Relaxed point defects in Li8TaNb7O24 (R3)

Each is one defect in a periodic cell, named by the atoms that it adds and removes. Nearby atoms may have rearranged, and its site needn't be the most stable one. Unless it was free, the lattice is the bulk crystal's, which may come from another functional.

Zr in place of one Nb atom (Li16Nb13O48Ta2Zr, charge +1), loosely relaxed in r2SCAN:
80
Lattice="-5.1372 -8.8978 0 -10.2743 0 0 0 -5.9319 -9.2493" pbc="T T T"
O -4.4 -10.345 -8.674
O -6.911 -5.884 -8.684
O -9.274 -13.234 -8.635
O -11.921 -12.089 -8.568
O -6.772 -12.056 -8.601
O -9.574 -10.35 -8.56
O -11.834 -8.771 -8.563
O -6.717 -8.79 -8.553
O -4.263 -7.606 -8.582
O -1.899 -5.878 -8.585
O -14.373 -13.271 -8.544
O -9.332 -7.668 -8.463
Nb -7.604 -7.3 -7.766
Ta -10.204 -11.893 -7.652
Nb -5.131 -11.803 -7.702
Nb -2.573 -7.416 -7.703
Li -7.711 -13.401 -7.029
Li -12.84 -13.29 -6.961
Li -10.391 -8.933 -6.964
Li -5.108 -8.872 -7.04
O -5.858 -10.514 -6.366
O -8.728 -11.857 -6.312
O -13.812 -11.774 -6.258
O -11.209 -10.642 -6.308
O -3.245 -8.854 -6.291
O -11.297 -7.261 -6.264
O -8.6 -6.177 -6.298
O -3.526 -6.159 -6.281
O -5.834 -4.464 -6.301
O -0.674 -4.375 -6.255
O -6.25 -7.397 -6.213
O -8.971 -9.089 -5.571
Nb -12.864 -10.386 -5.39
Nb -5.182 -5.993 -5.368
Nb -10.266 -5.924 -5.401
Zr -7.523 -10.558 -5.342
Li -10.319 -11.903 -4.812
Li -2.615 -7.404 -4.739
Li -10.156 -2.992 -4.647
Li -7.735 -7.497 -4.542
O -9.359 -9.906 -4.358
O -11.973 -9.024 -3.971
O -4.468 -7.368 -3.95
O -11.886 -5.792 -3.981
O -9.362 -4.606 -3.96
O -4.266 -4.627 -3.995
O -6.983 -2.894 -3.954
O -14.38 -10.264 -3.926
O -6.744 -9.138 -3.894
O -9.622 -7.22 -3.865
O -6.721 -5.823 -3.939
O -1.838 -2.932 -3.885
Nb -2.609 -4.49 -3.075
Nb -7.69 -4.423 -3.079
Ta -5.093 -8.907 -3.014
Nb -10.425 -8.68 -2.961
Li -12.843 -10.382 -2.401
Li -5.197 -5.944 -2.4
Li -10.235 -5.837 -2.372
Li -7.573 -10.348 -2.276
O -8.692 -8.774 -1.703
O -6.016 -7.614 -1.65
O -3.466 -3.075 -1.701
O -5.769 -1.403 -1.73
O -13.79 -8.746 -1.629
O -11.193 -7.482 -1.648
O -8.359 -5.856 -1.638
O -3.309 -5.82 -1.64
O -11.278 -4.312 -1.618
O -6.115 -4.314 -1.647
O -8.575 -3.151 -1.633
O -0.588 -1.407 -1.576
Nb -7.709 -7.411 -0.781
Nb -5.113 -2.957 -0.792
Nb -12.925 -7.31 -0.692
Nb -10.238 -3.008 -0.721
Li -10.178 -8.893 -0.063
Li -7.686 -4.454 -0.085
Li -12.767 -4.435 -0.021
Li -10.275 -0.044 -0.01

Zr in place of one Nb atom (Li16Nb13O48Ta2Zr, charge +3), loosely relaxed in r2SCAN:
80
Lattice="-5.1372 -8.8978 0 -10.2743 0 0 0 -5.9319 -9.2493" pbc="T T T"
Li -7.775 -10.536 -9.116
O -6.763 -8.922 -8.728
O -11.929 -8.831 -8.704
O -14.398 -13.258 -8.586
O -9.282 -13.187 -8.615
O -11.926 -12.075 -8.578
O -6.817 -12.097 -8.594
O -9.621 -10.302 -8.598
O -4.482 -10.336 -8.59
O -4.282 -7.613 -8.562
O -1.909 -5.907 -8.616
O -9.392 -7.587 -8.538
O -7.087 -5.906 -8.516
Nb -7.639 -7.587 -7.826
Ta -10.263 -11.861 -7.679
Nb -5.151 -11.937 -7.699
Nb -2.492 -7.428 -7.683
Li -7.67 -13.301 -7.058
Li -12.747 -13.156 -7.089
Li -10.21 -8.941 -6.993
Li -5.067 -8.968 -6.937
O -11.269 -7.429 -6.397
O -13.833 -11.687 -6.3
O -8.705 -11.7 -6.326
O -11.17 -10.564 -6.311
O -6.061 -10.551 -6.301
O -3.269 -8.805 -6.254
O -6.203 -7.243 -6.339
O -3.455 -6.101 -6.316
O -5.793 -4.365 -6.293
O -0.621 -4.394 -6.303
O -8.368 -8.713 -6.232
Nb -5.105 -5.951 -5.475
Nb -12.838 -10.355 -5.409
Nb -7.703 -10.363 -5.402
Zr -10.541 -6.036 -5.237
O -8.251 -5.219 -5.115
Li -5.13 -11.782 -4.819
Li -10.286 -11.857 -4.731
Li -2.763 -7.539 -4.573
Li -7.741 -7.622 -4.539
O -7.179 -5.76 -4.253
O -9.185 -4.596 -4.13
O -1.9 -2.979 -4.05
O -9.292 -10.288 -3.983
O -14.415 -10.207 -3.98
O -4.681 -7.296 -3.964
O -4.327 -4.663 -3.962
O -7.003 -2.889 -3.955
O -6.833 -9.176 -3.923
O -11.96 -9.073 -3.943
O -9.583 -7.382 -3.921
O -11.993 -5.907 -3.942
Nb -10.275 -8.951 -3.07
Nb -2.657 -4.422 -3.099
Ta -5.165 -8.929 -3.036
Nb -7.521 -4.202 -2.713
Li -7.686 -10.344 -2.419
Li -12.844 -10.243 -2.429
Li -4.985 -6.061 -2.252
Li -10.255 -6.046 -2.18
O -11.17 -4.328 -1.791
O -13.867 -8.724 -1.705
O -6.059 -7.613 -1.675
O -8.358 -5.832 -1.665
O -5.97 -4.422 -1.709
O -8.579 -3.068 -1.654
O -3.392 -3.141 -1.68
O -5.827 -1.514 -1.661
O -0.654 -1.424 -1.653
O -8.703 -8.809 -1.643
O -11.154 -7.685 -1.593
O -3.181 -5.853 -1.606
Nb -7.734 -7.427 -0.786
Nb -12.827 -7.433 -0.744
Nb -10.388 -3.005 -0.729
Nb -4.979 -2.902 -0.676
Li -5.127 -8.911 -0.053
Li -10.282 -8.848 -0.03
Li -12.895 -4.582 -0.005

Zr in place of one Nb atom (Li16Nb13O48Ta2Zr, charge +2, atomic moments summing to 0.9 μB), loosely relaxed in r2SCAN:
80
Lattice="-5.1372 -8.8978 0 -10.2743 0 0 0 -5.9319 -9.2493" pbc="T T T"
O -6.756 -8.892 -8.695
O -11.903 -8.803 -8.699
O -14.433 -13.26 -8.567
O -9.269 -13.182 -8.603
O -11.924 -12.079 -8.568
O -6.824 -12.049 -8.635
O -9.612 -10.306 -8.586
O -4.465 -10.318 -8.558
O -9.379 -7.592 -8.558
O -1.908 -5.899 -8.602
O -4.313 -7.588 -8.531
O -7.093 -5.886 -8.479
Nb -7.642 -7.568 -7.794
Ta -10.259 -11.856 -7.67
Nb -5.174 -11.906 -7.708
Nb -2.509 -7.449 -7.713
Li -12.731 -13.183 -7.051
Li -7.739 -13.311 -7.042
Li -10.246 -8.949 -7.045
Li -5.084 -8.934 -6.941
O -11.307 -7.482 -6.386
O -13.858 -11.701 -6.291
O -8.709 -11.67 -6.303
O -11.181 -10.578 -6.308
O -6.076 -10.513 -6.298
O -3.279 -8.849 -6.273
O -6.234 -7.236 -6.279
O -5.759 -4.377 -6.284
O -0.739 -4.326 -6.293
O -8.403 -8.694 -6.228
O -3.444 -6.135 -6.249
Nb -12.851 -10.374 -5.396
Nb -7.719 -10.31 -5.385
Nb -5.132 -5.95 -5.392
O -8.588 -5.24 -5.443
Zr -10.637 -6.013 -5.321
Li -5.197 -11.718 -4.841
Li -10.242 -11.845 -4.747
Li -2.725 -7.534 -4.641
Li -7.662 -7.454 -4.482
O -9.101 -4.697 -4.299
O -14.414 -10.27 -3.965
O -9.287 -10.255 -3.968
O -4.501 -7.39 -3.962
O -9.616 -7.348 -3.952
O -4.245 -4.615 -3.96
O -6.973 -2.923 -3.967
O -1.89 -2.927 -4.014
O -11.966 -9.088 -3.947
O -6.803 -9.128 -3.926
O -11.967 -5.883 -3.88
O -6.646 -5.839 -3.907
Nb -10.285 -8.903 -3.078
Nb -2.613 -4.382 -3.058
Ta -5.12 -8.936 -3.033
Nb -7.343 -4.401 -2.869
Li -12.848 -10.367 -2.414
Li -7.668 -10.325 -2.403
Li -5.042 -6.058 -2.376
Li -10.293 -6.046 -2.213
O -13.848 -8.784 -1.66
O -6.036 -7.646 -1.662
O -8.367 -5.875 -1.724
O -11.195 -4.356 -1.733
O -8.585 -3.209 -1.722
O -5.825 -1.498 -1.652
O -0.648 -1.446 -1.66
O -8.715 -8.793 -1.642
O -11.18 -7.674 -1.592
O -3.229 -5.866 -1.595
O -5.947 -4.393 -1.615
O -3.389 -3.11 -1.65
Nb -7.718 -7.424 -0.785
Nb -10.268 -3.014 -0.792
Nb -12.864 -7.424 -0.733
Nb -4.985 -2.872 -0.672
Li -5.142 -8.931 -0.072
Li -10.296 -8.827 -0.015
Li -12.849 -4.54 -0.004
Li -7.773 -4.542 -0.004

Zr in place of one Nb atom (Li32Nb27O96Ta4Zr, charge -1), loosely relaxed in r2SCAN:
160
Lattice="0 11.8638 4.6246 10.2743 -5.9319 4.6246 10.2743 5.9319 -4.6246" pbc="T T T"
Nb 7.71 4.45 -3.075
Nb 12.842 4.446 -3.071
Nb 10.253 8.941 -3.053
O 9.481 10.181 -1.662
O 7.022 3.026 -1.636
O 12.16 3.036 -1.62
O 9.282 4.563 -1.636
O 14.417 4.567 -1.637
O 6.813 5.752 -1.633
O 11.951 5.757 -1.635
O 9.582 7.456 -1.647
O 11.88 8.997 -1.629
Nb 17.963 1.486 -0.753
Nb 5.141 5.921 -0.753
Nb 10.276 5.937 -0.763
Nb 15.418 5.918 -0.754
Nb 12.827 10.377 -0.752
Nb 10.281 14.809 -0.752
Nb 2.559 1.505 -0.728
Nb 7.694 1.49 -0.749
Nb 12.874 1.514 -0.733
Zr 7.724 10.391 -0.723
Li 7.693 4.447 -0.052
Li 10.289 8.922 -0.064
Li 12.859 4.431 -0.041
O 3.256 0.049 0.678
O 13.532 0.044 0.668
O 8.396 0.061 0.678
O 18.663 0.061 0.675
O 1.005 1.614 0.696
O 6.135 1.626 0.683
O 11.264 1.6 0.685
O 16.396 1.615 0.653
O 3.484 2.779 0.684
O 8.599 2.792 0.679
O 13.751 2.758 0.698
O 18.879 2.792 0.656
O 5.801 4.498 0.682
O 10.967 4.507 0.683
O 16.075 4.496 0.666
O 8.699 6.034 0.683
O 3.553 6.051 0.673
O 13.826 6.056 0.664
O 6.025 7.224 0.687
O 11.165 7.239 0.68
O 16.293 7.245 0.655
O 8.422 8.922 0.71
O 13.534 8.961 0.683
O 6.093 10.487 0.713
O 11.281 10.53 0.689
O 8.626 11.711 0.725
O 13.743 11.688 0.674
O 10.948 13.407 0.688
O 8.689 14.952 0.665
O 11.161 16.137 0.686
Nb 7.709 -1.482 1.548
Nb 12.846 -1.486 1.552
Ta 5.141 2.967 1.598
Nb 10.279 2.966 1.555
Ta 15.454 2.965 1.611
Nb 2.57 7.414 1.551
Nb 7.709 7.399 1.561
Nb 12.848 7.415 1.55
Nb 17.957 7.367 1.572
Nb 5.13 11.866 1.561
Ta 10.286 11.871 1.604
Nb 15.415 11.861 1.553
Li 2.573 1.479 2.243
Li 12.847 1.492 2.244
Li 10.277 5.929 2.246
Li 7.703 1.49 2.252
Li 17.962 1.493 2.255
Li 5.146 5.926 2.258
Li 15.426 5.94 2.265
Li 7.719 10.385 2.258
Li 12.84 10.396 2.257
Li 10.279 14.829 2.253
O 7.024 -2.905 2.982
O 12.156 -2.897 2.997
O 9.283 -1.361 2.981
O 14.416 -1.368 2.993
O 6.815 -0.178 2.986
O 11.951 -0.164 2.975
O 4.468 1.54 2.971
O 9.585 1.544 2.991
O 14.719 1.528 2.976
O 16.919 3.036 2.952
O 6.701 3.099 2.976
O 11.843 3.085 3.002
O 4.243 4.258 2.979
O 9.387 4.27 2.991
O 14.498 4.266 2.962
O 1.892 5.991 2.988
O 7.032 5.985 3.015
O 12.157 5.995 2.99
O 17.275 6.089 2.976
O 4.148 7.534 2.988
O 9.286 7.523 3.003
O 14.419 7.54 2.988
O 19.578 7.539 2.971
O 1.685 8.724 2.995
O 6.814 8.723 2.993
O 11.954 8.722 2.993
O 17.087 8.762 2.982
O 4.439 10.442 3.005
O 9.618 10.444 2.988
O 14.721 10.446 2.997
O 6.706 11.986 3.005
O 11.844 12.012 2.994
O 16.989 11.978 2.989
O 4.23 13.17 3
O 9.383 13.165 2.99
O 14.524 13.176 2.981
Nb 10.28 0.002 3.86
Nb 7.729 4.438 3.897
Nb 12.832 4.453 3.874
Nb 5.139 8.899 3.865
Nb 10.284 8.879 3.875
Nb 15.424 8.903 3.861
Li 7.695 -1.486 4.553
Li 12.856 -1.491 4.566
Li 5.137 2.967 4.574
Li 10.266 2.973 4.589
Li 15.418 2.952 4.564
Li 2.561 7.411 4.574
Li 7.714 7.397 4.576
Li 12.834 7.415 4.573
Li 17.97 7.398 4.563
Li 5.139 11.88 4.576
Li 10.283 11.865 4.583
Li 15.417 11.871 4.566
O 10.978 -1.424 5.274
O 8.691 0.112 5.285
O 11.165 1.305 5.304
O 8.371 3.019 5.312
O 13.529 3.026 5.301
O 6.121 4.567 5.3
O 11.266 4.589 5.309
O 8.617 5.739 5.319
O 13.729 5.757 5.302
O 5.826 7.476 5.305
O 10.942 7.467 5.312
O 16.09 7.482 5.31
O 3.558 9.008 5.307
O 8.688 9.018 5.292
O 13.83 9.013 5.303
O 6.025 10.209 5.306
O 11.161 10.198 5.309
O 16.297 10.207 5.311
Ta 10.279 5.929 6.226
Li 10.284 -0.015 6.874
Li 7.722 4.451 6.868
Li 12.837 4.459 6.878
Li 5.14 8.901 6.868
Li 10.273 8.895 6.876
Li 15.407 8.894 6.876
O 9.615 4.512 7.611
O 11.833 6.069 7.61
O 9.373 7.225 7.597
Li 10.281 5.947 9.22

Ti in place of one Ta atom (Li16Nb14O48TaTi, charge +1), loosely relaxed in r2SCAN:
80
Lattice="-5.1372 -8.8978 0 -10.2743 0 0 0 -5.9319 -9.2493" pbc="T T T"
Li -5.133 -14.736 -9.242
O -9.32 -13.288 -8.588
O -14.397 -13.214 -8.571
O -6.783 -12.106 -8.59
O -11.926 -12.042 -8.635
O -4.442 -10.333 -8.591
O -6.695 -8.763 -8.568
O -9.391 -7.685 -8.601
O -4.199 -7.633 -8.584
O -7.044 -5.884 -8.593
O -1.876 -5.921 -8.59
O -11.752 -8.85 -8.549
O -9.118 -10.667 -7.859
Nb -5.127 -11.855 -7.693
Nb -2.532 -7.454 -7.687
Nb -7.716 -7.417 -7.704
Ti -10.395 -12.127 -7.647
Li -7.696 -13.351 -7.117
Li -12.899 -13.348 -6.974
Li -5.104 -8.879 -7.049
Li -10.259 -9.034 -6.916
O -8.694 -11.43 -6.642
O -11.248 -10.666 -6.27
O -6.026 -10.515 -6.292
O -3.254 -8.841 -6.269
O -6.117 -7.275 -6.283
O -8.623 -6.089 -6.289
O -3.446 -6.114 -6.297
O -5.799 -4.402 -6.259
O -0.725 -4.391 -6.272
O -13.889 -11.775 -6.226
O -8.378 -8.739 -6.2
O -11.263 -7.318 -6.249
Nb -12.862 -10.397 -5.386
Nb -5.102 -5.968 -5.382
Nb -10.293 -5.916 -5.396
Nb -7.573 -10.172 -5.266
Li -5.122 -11.861 -4.702
Li -10.378 -11.835 -4.67
Li -12.804 -7.431 -4.707
Li -7.738 -7.323 -4.683
O -1.945 -2.903 -4.059
O -9.287 -10.259 -4.01
O -11.962 -9.092 -3.963
O -6.783 -8.979 -3.962
O -9.606 -7.348 -3.953
O -4.419 -7.32 -3.954
O -11.865 -5.803 -3.954
O -6.71 -5.778 -3.952
O -4.247 -4.584 -3.99
O -14.476 -10.222 -3.932
O -9.402 -4.637 -3.942
O -7.085 -2.888 -3.887
Nb -10.285 -8.893 -3.099
Nb -2.589 -4.444 -3.091
Ta -5.054 -8.819 -3.011
Nb -7.735 -4.461 -3.046
Li -12.84 -10.408 -2.363
Li -7.811 -10.374 -2.374
Li -10.299 -5.925 -2.393
Li -5.185 -5.907 -2.335
O -0.792 -1.404 -1.757
O -8.716 -8.799 -1.666
O -11.198 -7.612 -1.679
O -6.064 -7.617 -1.65
O -3.265 -5.877 -1.671
O -3.455 -3.145 -1.659
O -13.886 -8.785 -1.624
O -8.423 -5.885 -1.621
O -11.264 -4.316 -1.628
O -6.15 -4.334 -1.616
O -5.813 -1.435 -1.648
O -8.65 -3.203 -1.537
Nb -5.133 -2.97 -0.768
Nb -10.374 -2.837 -0.836
Nb -12.819 -7.369 -0.744
Nb -7.771 -7.427 -0.747
Li -10.276 -8.944 -0.076
Li -12.81 -4.461 -0.051
Li -7.635 -4.487 -0.004

Ti in place of one Ta atom (Li16Nb14O48TaTi, charge +3), loosely relaxed in r2SCAN:
80
Lattice="-5.1372 -8.8978 0 -10.2743 0 0 0 -5.9319 -9.2493" pbc="T T T"
Li -10.248 -5.912 -9.096
O -6.688 -12.065 -8.663
O -14.39 -13.247 -8.557
O -12.033 -12.004 -8.615
O -4.401 -10.304 -8.593
O -11.785 -8.79 -8.593
O -6.695 -8.813 -8.595
O -9.409 -7.738 -8.606
O -4.243 -7.592 -8.595
O -7.074 -5.925 -8.613
O -1.941 -5.834 -8.584
O -9.235 -12.655 -8.408
O -8.907 -11.359 -7.766
Nb -5.084 -11.828 -7.707
Nb -7.706 -7.47 -7.732
Nb -2.572 -7.426 -7.724
Ti -10.805 -11.986 -7.349
Li -5.116 -8.885 -7.057
Li -7.927 -4.605 -6.988
Li -2.456 -4.544 -6.951
Li -10.336 -8.814 -6.861
O -8.596 -11.775 -6.382
O -8.447 -8.954 -6.351
O -13.783 -11.743 -6.267
O -11.168 -10.52 -6.271
O -5.997 -10.54 -6.288
O -3.248 -8.823 -6.28
O -6.159 -7.332 -6.275
O -11.335 -7.247 -6.265
O -8.649 -6.235 -6.284
O -3.53 -6.076 -6.35
O -6.038 -4.487 -6.284
O -0.625 -4.371 -6.275
Nb -5.148 -6.005 -5.386
Nb -10.294 -5.922 -5.362
Nb -12.903 -10.347 -5.342
Nb -7.543 -10.194 -5.257
Li -5.146 -11.892 -4.73
Li -2.526 -7.399 -4.726
Li -7.74 -7.304 -4.677
Li -5.15 -2.894 -4.315
O -1.93 -2.922 -4.058
O -14.454 -10.24 -3.984
O -11.938 -9.05 -3.961
O -6.762 -8.959 -4.003
O -4.416 -7.334 -4.009
O -11.86 -5.81 -3.958
O -9.392 -4.609 -3.97
O -4.249 -4.606 -4.019
O -9.227 -10.199 -3.925
O -9.583 -7.321 -3.929
O -6.711 -5.784 -3.947
O -7.053 -2.856 -3.901
Nb -10.285 -8.847 -3.067
Ta -5.039 -8.835 -3.057
Nb -2.585 -4.45 -3.108
Nb -7.734 -4.437 -3.082
Li -5.155 -5.851 -2.421
Li -7.848 -10.327 -2.319
Li -10.281 -5.911 -2.313
Li -7.661 -1.524 -2.308
O -0.803 -1.358 -1.785
O -13.888 -8.796 -1.662
O -6.013 -7.555 -1.741
O -3.277 -5.886 -1.693
O -6.131 -4.306 -1.658
O -3.447 -3.145 -1.684
O -5.791 -1.43 -1.655
O -11.191 -7.596 -1.608
O -8.382 -5.83 -1.615
O -11.27 -4.312 -1.623
O -8.654 -3.177 -1.576
O -8.757 -8.696 -1.528
Nb -10.379 -2.812 -0.884
Nb -12.871 -7.382 -0.769
Nb -7.615 -7.362 -0.808
Nb -5.113 -2.977 -0.775
Li -7.529 -4.458 -0.18
Li -5.247 -0.145 -0.188
Li -2.539 -4.415 -0.114

Ti in place of one Ta atom (Li16Nb14O48TaTi, atomic moments summing to 0.8 μB), loosely relaxed in r2SCAN:
80
Lattice="-5.1372 -8.8978 0 -10.2743 0 0 0 -5.9319 -9.2493" pbc="T T T"
O -14.43 -13.237 -8.559
O -9.303 -13.134 -8.571
O -6.795 -12.035 -8.58
O -9.553 -10.444 -8.616
O -4.433 -10.32 -8.575
O -11.839 -8.778 -8.573
O -6.702 -8.791 -8.569
O -4.242 -7.593 -8.568
O -7.042 -5.92 -8.591
O -1.903 -5.868 -8.572
O -11.941 -12.106 -8.54
O -9.392 -7.7 -8.536
Nb -5.126 -11.851 -7.689
Nb -7.689 -7.44 -7.673
Nb -2.564 -7.411 -7.693
Ti -10.359 -12.004 -7.589
Li -12.85 -13.341 -7
Li -7.743 -13.299 -7.008
Li -5.127 -8.91 -6.988
Li -10.3 -8.868 -6.913
O -11.172 -10.575 -6.329
O -6.037 -10.56 -6.274
O -3.249 -8.833 -6.259
O -6.133 -7.308 -6.253
O -8.617 -6.11 -6.285
O -3.481 -6.104 -6.272
O -5.834 -4.402 -6.257
O -0.698 -4.383 -6.257
O -13.841 -11.743 -6.243
O -8.732 -11.733 -6.244
O -8.406 -8.845 -6.245
O -11.284 -7.276 -6.249
Nb -12.822 -10.376 -5.393
Nb -7.719 -10.406 -5.389
Nb -5.131 -5.954 -5.36
Nb -10.278 -5.908 -5.38
Li -10.26 -11.855 -4.707
Li -5.121 -11.825 -4.676
Li -7.702 -7.448 -4.659
Li -2.573 -7.413 -4.667
O -11.939 -9.075 -3.958
O -6.73 -5.804 -3.958
O -7.009 -2.9 -3.958
O -9.277 -10.257 -3.936
O -14.413 -10.212 -3.947
O -6.789 -9.091 -3.937
O -9.589 -7.349 -3.945
O -4.461 -7.346 -3.944
O -11.856 -5.811 -3.939
O -9.385 -4.615 -3.949
O -4.244 -4.635 -3.944
O -1.875 -2.915 -3.945
Nb -10.269 -8.89 -3.068
Nb -7.702 -4.429 -3.076
Nb -2.57 -4.445 -3.062
Ta -5.137 -8.875 -3.032
Li -12.85 -10.342 -2.366
Li -7.71 -10.347 -2.394
Li -10.271 -5.933 -2.364
Li -5.14 -5.93 -2.356
O -6.076 -7.595 -1.657
O -13.873 -8.753 -1.623
O -8.722 -8.764 -1.612
O -11.185 -7.596 -1.645
O -3.256 -5.856 -1.615
O -8.392 -5.84 -1.638
O -11.256 -4.342 -1.618
O -6.122 -4.318 -1.642
O -8.611 -3.127 -1.643
O -3.449 -3.126 -1.643
O -5.824 -1.425 -1.633
O -0.694 -1.406 -1.644
Nb -5.124 -2.957 -0.763
Nb -10.29 -2.938 -0.774
Nb -12.833 -7.381 -0.727
Nb -7.751 -7.382 -0.727
Li -10.281 -8.875 -0.066
Li -5.125 -8.896 -0.044
Li -12.8 -4.479 -0.007
Li -7.657 -4.456 -0.05

Ti in place of one Ta atom (Li16Nb14O48TaTi, charge +2, atomic moments summing to 0.8 μB), loosely relaxed in r2SCAN:
80
Lattice="-5.1372 -8.8978 0 -10.2743 0 0 0 -5.9319 -9.2493" pbc="T T T"
Li -5.142 -14.755 -9.213
O -14.415 -13.219 -8.578
O -9.337 -13.24 -8.57
O -11.969 -12.05 -8.637
O -6.802 -12.089 -8.589
O -4.448 -10.33 -8.592
O -11.756 -8.843 -8.567
O -6.694 -8.773 -8.577
O -9.396 -7.727 -8.585
O -4.213 -7.626 -8.592
O -7.056 -5.892 -8.592
O -1.894 -5.914 -8.59
O -9.013 -10.783 -7.768
Nb -5.135 -11.852 -7.702
Nb -2.544 -7.463 -7.703
Nb -7.713 -7.429 -7.707
Ti -10.502 -12.197 -7.606
Li -7.652 -13.458 -7.14
Li -5.106 -8.889 -7.065
Li -7.827 -4.497 -6.971
Li -10.303 -8.903 -6.839
O -8.697 -11.451 -6.631
O -11.2 -10.668 -6.319
O -6.04 -10.524 -6.283
O -3.242 -8.856 -6.288
O -6.126 -7.304 -6.271
O -8.637 -6.123 -6.286
O -3.471 -6.12 -6.31
O -5.879 -4.447 -6.258
O -0.724 -4.385 -6.277
O -13.881 -11.768 -6.241
O -8.394 -8.779 -6.212
O -11.294 -7.296 -6.248
Nb -12.842 -10.406 -5.407
Nb -5.104 -6.002 -5.368
Nb -10.305 -5.904 -5.39
Nb -7.507 -10.099 -5.18
Li -5.118 -11.861 -4.709
Li -12.792 -7.425 -4.71
Li -7.758 -7.271 -4.694
Li -10.373 -11.835 -4.604
O -9.263 -10.251 -4.024
O -14.467 -10.202 -3.959
O -11.942 -9.1 -3.989
O -9.609 -7.342 -3.954
O -11.864 -5.798 -3.952
O -9.402 -4.628 -3.953
O -4.238 -4.573 -4.021
O -1.931 -2.881 -4.042
O -6.764 -8.902 -3.933
O -4.402 -7.316 -3.947
O -6.706 -5.78 -3.944
O -7.082 -2.884 -3.909
Nb -10.281 -8.888 -3.102
Nb -7.737 -4.455 -3.059
Nb -2.592 -4.431 -3.105
Ta -5.001 -8.819 -2.978
Li -10.302 -5.922 -2.381
Li -7.68 -1.522 -2.363
Li -5.186 -5.895 -2.333
Li -2.681 -1.483 -2.311
O -0.787 -1.387 -1.768
O -8.722 -8.786 -1.657
O -11.206 -7.615 -1.682
O -3.269 -5.88 -1.685
O -3.449 -3.155 -1.658
O -5.806 -1.434 -1.663
O -13.87 -8.806 -1.616
O -6.054 -7.604 -1.641
O -8.42 -5.87 -1.622
O -11.263 -4.316 -1.628
O -6.149 -4.322 -1.627
O -8.645 -3.198 -1.549
Nb -10.376 -2.828 -0.857
Nb -12.828 -7.364 -0.751
Nb -7.759 -7.416 -0.754
Nb -5.129 -2.961 -0.773
Li -10.282 -8.933 -0.086
Li -7.544 -4.452 -0.117
Li -2.546 -4.449 -0.071
